Relaxed structures: Zn0.5Cd0.5Se/Hg0.375Cd0.625S on Zn0.75Cd0.25Se(001)

Each layer is strained to the substrate's lattice, and an alloy is one quasirandom cell.

Bulk Hg0.375Cd0.625S, strained in its (001) plane (Hg0.375Cd0.625S), relaxed in r2SCAN+rVV10:
{"group": "Pm", "cell": {"a": 8.152, "b": 8.152, "c": 12.115, "beta": 90.0}, "sites": [["Cd", "1a", 0.4998, 0, 0.0624], ["Cd", "1b", 0.0002, 0.5, 0.0615], ["Cd", "1b", 0.5002, 0.5, 0.0619], ["Cd", "1b", 0.5009, 0.5, 0.5629], ["Cd", "2c", 0.2505, 0.2506, 0.8131], ["Cd", "2c", 0.7492, 0.2506, 0.8131], ["Cd", "2c", 0.7498, 0.2505, 0.3124], ["Hg", "1a", 0.5009, 0, 0.5634], ["Hg", "1a", 0.9991, 0, 0.5632], ["Hg", "1a", 0.9994, 0, 0.0616], ["Hg", "1b", 0.9989, 0.5, 0.5631], ["Hg", "2c", 0.2508, 0.2506, 0.3115], ["S", "1a", 0.25, 0, 0.4375], ["S", "1a", 0.2518, 0, 0.9366], ["S", "1a", 0.7474, 0, 0.9361], ["S", "1a", 0.7501, 0, 0.4356], ["S", "1b", 0.2503, 0.5, 0.9378], ["S", "1b", 0.2514, 0.5, 0.4388], ["S", "1b", 0.7481, 0.5, 0.4366], ["S", "1b", 0.75, 0.5, 0.9376], ["S", "2c", 0.5, 0.2521, 0.6887], ["S", "2c", 0.5023, 0.2501, 0.1859], ["S", "2c", 0.9984, 0.2518, 0.187], ["S", "2c", 0.9998, 0.25, 0.6901]]}

A superlattice of the two layers (27 Cd, 9 Hg, 24 S, 24 Se and 12 Zn atoms), relaxed in r2SCAN:
96
Lattice="8.1515 0 0 0 8.1515 0 0 0 36.2232" pbc="T T T"
Zn 0.025 0.016 0.792
Cd 4.047 0.009 0.837
Cd 0.027 4.074 0.813
Cd 4.045 4.07 0.834
Se 6.236 0.096 2.278
Se 6.117 3.981 2.421
Se 1.91 8.15 2.374
Se 2.03 4.088 2.514
Zn 2.001 2.002 3.809
Zn 6.159 1.992 3.813
Zn 1.991 6.161 3.824
Cd 6.156 6.162 3.866
Se 4.075 1.921 5.127
Se 0.007 2.032 5.254
Se 3.947 6.226 5.273
Se 0.128 6.109 5.399
Zn 0.033 0.038 6.696
Zn 4.03 0.047 6.692
Zn 0.04 4.025 6.701
Cd 4.027 4.025 6.706
Se 6.109 0.008 7.995
Se 2.03 0.118 8.126
Se 6.229 4.08 8.132
Se 1.911 3.962 8.267
Zn 1.991 1.99 9.697
Cd 6.171 1.994 9.717
Cd 1.989 6.163 9.701
Cd 6.176 6.171 9.71
Se 3.96 2.024 11.123
Se 0.129 1.902 11.287
Se 4.08 6.111 11.27
Se 0.009 6.245 11.435
Cd 4.028 0.043 12.847
Cd 0.048 4.028 12.83
Cd 4.012 4.016 12.828
Zn 0.055 0.048 12.898
Se 6.211 0.136 14.307
Se 6.103 3.95 14.394
Se 1.948 0.01 14.462
Se 2.035 4.072 14.55
Cd 6.12 6.145 15.817
Zn 2.027 2.019 15.891
Zn 6.129 2.018 15.864
Zn 2.021 6.139 15.873
Se 4.087 2.009 17.233
Se 8.143 2.05 17.261
Se 0.091 6.089 17.347
Se 3.976 6.139 17.322
Cd 4.06 4.048 18.907
Hg 0.005 0.021 18.959
Cd 4.058 0.028 18.96
Cd 0.013 4.039 18.983
S 6.094 4.09 20.43
S 2.049 0.003 20.494
S 2.056 4.074 20.464
S 6.095 8.143 20.464
Hg 2.045 2.046 22.012
Hg 6.106 2.049 21.973
Cd 2.042 6.108 21.981
Cd 6.109 6.108 21.975
S 4.087 2.046 23.533
S 8.14 2.04 23.515
S 4.078 6.095 23.486
S 8.149 6.111 23.473
Cd 4.078 4.087 25.022
Hg 8.15 4.09 25.038
Hg 4.078 8.131 25.025
Hg 8.15 8.139 25.03
S 2.059 4.075 26.545
S 6.094 4.076 26.547
S 2.04 8.148 26.569
S 6.112 8.147 26.572
Cd 2.05 2.045 28.057
Cd 6.103 2.045 28.056
Cd 2.052 6.103 28.058
Cd 6.102 6.103 28.056
S -0.001 2.061 29.543
S 8.151 6.078 29.533
S 4.078 2.06 29.583
S 4.079 6.096 29.577
Cd 4.086 0.001 31.049
Hg 8.145 8.141 31.03
Cd 4.085 4.08 31.121
Cd 8.146 4.072 31.078
S 2.045 8.123 32.544
S 2.018 4.111 32.591
S 6.138 4.101 32.616
S 6.111 8.133 32.569
Hg 2.01 2.021 34.045
Hg 6.155 2.021 34.102
Cd 2.007 6.14 34.114
Cd 6.15 6.139 34.13
S 4.059 2.043 35.56
S 4.072 6.113 35.571
S 0.032 1.928 35.667
S 0.01 6.235 35.683
